Relaxed crystal structures

La3Ga4Cl (I4/mcm), relaxed in PBE:
{"group": "I4/mcm", "cell": {"a": 8.232, "c": 11.416}, "sites": [["La", "4a", 0, 0, 0.25], ["La", "8h", 0.1608, 0.6608, 0], ["Ga", "16l", 0.143, 0.643, 0.3018], ["Cl", "4c", 0, 0, 0]]}

La3In4Ge (I4/mcm), relaxed in PBE:
{"group": "I4/mcm", "cell": {"a": 8.694, "c": 12.2}, "sites": [["La", "4a", 0, 0, 0.25], ["La", "8h", 0.1647, 0.6647, 0], ["In", "16l", 0.1428, 0.6428, 0.3174], ["Ge", "4c", 0, 0, 0]]}

La2Pt2In (P4/mbm), relaxed in PBE:
{"group": "P4/mbm", "cell": {"a": 7.997, "c": 3.927}, "sites": [["La", "4h", 0.173, 0.673, 0.5], ["Pt", "4g", 0.37, 0.87, 0], ["In", "2a", 0, 0, 0]]}

La2Pd2Cd (P4/mbm), relaxed in PBE:
{"group": "P4/mbm", "cell": {"a": 7.918, "c": 4.01}, "sites": [["La", "4h", 0.1747, 0.6747, 0.5], ["Pd", "4g", 0.372, 0.872, 0], ["Cd", "2a", 0, 0, 0]]}

La2YGa4Cl (I4/mcm), relaxed in PBE:
{"group": "I4/mcm", "cell": {"a": 8.064, "c": 11.293}, "sites": [["Y", "4a", 0, 0, 0.25], ["La", "8h", 0.1591, 0.6591, 0], ["Ga", "16l", 0.1455, 0.6455, 0.3025], ["Cl", "4c", 0, 0, 0]]}

La2MgSn2 (P4/mbm), relaxed in PBE:
{"group": "P4/mbm", "cell": {"a": 7.983, "c": 4.768}, "sites": [["La", "4h", 0.1749, 0.6749, 0.5], ["Sn", "4g", 0.3713, 0.8713, 0], ["Mg", "2a", 0, 0, 0]]}

La5Ir2Sn (I4/mcm), relaxed in PBE:
{"group": "I4/mcm", "cell": {"a": 8.147, "c": 14.179}, "sites": [["La", "4c", 0, 0, 0], ["La", "16l", 0.161, 0.661, 0.1329], ["Ir", "8h", 0.3597, 0.8597, 0], ["Sn", "4a", 0, 0, 0.25]]}

La5Ru2Sn (I4/mcm), relaxed in PBE:
{"group": "I4/mcm", "cell": {"a": 8.054, "c": 14.295}, "sites": [["La", "4c", 0, 0, 0], ["La", "16l", 0.1619, 0.6619, 0.131], ["Ru", "8h", 0.3565, 0.8565, 0], ["Sn", "4a", 0, 0, 0.25]]}

ScRu2 (Fd-3m), relaxed in PBE:
{"group": "Fd-3m", "origin": 2, "cell": {"a": 7.332}, "sites": [["Sc", "8a", 0.125, 0.125, 0.125], ["Ru", "16d", 0.5, 0.5, 0.5]]}

La5Ru2Pb (I4/mcm), relaxed in PBE:
{"group": "I4/mcm", "cell": {"a": 8.07, "c": 14.488}, "sites": [["La", "4c", 0, 0, 0], ["La", "16l", 0.1613, 0.6613, 0.1289], ["Ru", "8h", 0.3557, 0.8557, 0], ["Pb", "4a", 0, 0, 0.25]]}

La5Ru2Tl (I4/mcm), relaxed in PBE:
{"group": "I4/mcm", "cell": {"a": 8.027, "c": 14.622}, "sites": [["La", "4c", 0, 0, 0], ["La", "16l", 0.1636, 0.6636, 0.1279], ["Ru", "8h", 0.3582, 0.8582, 0], ["Tl", "4a", 0, 0, 0.25]]}
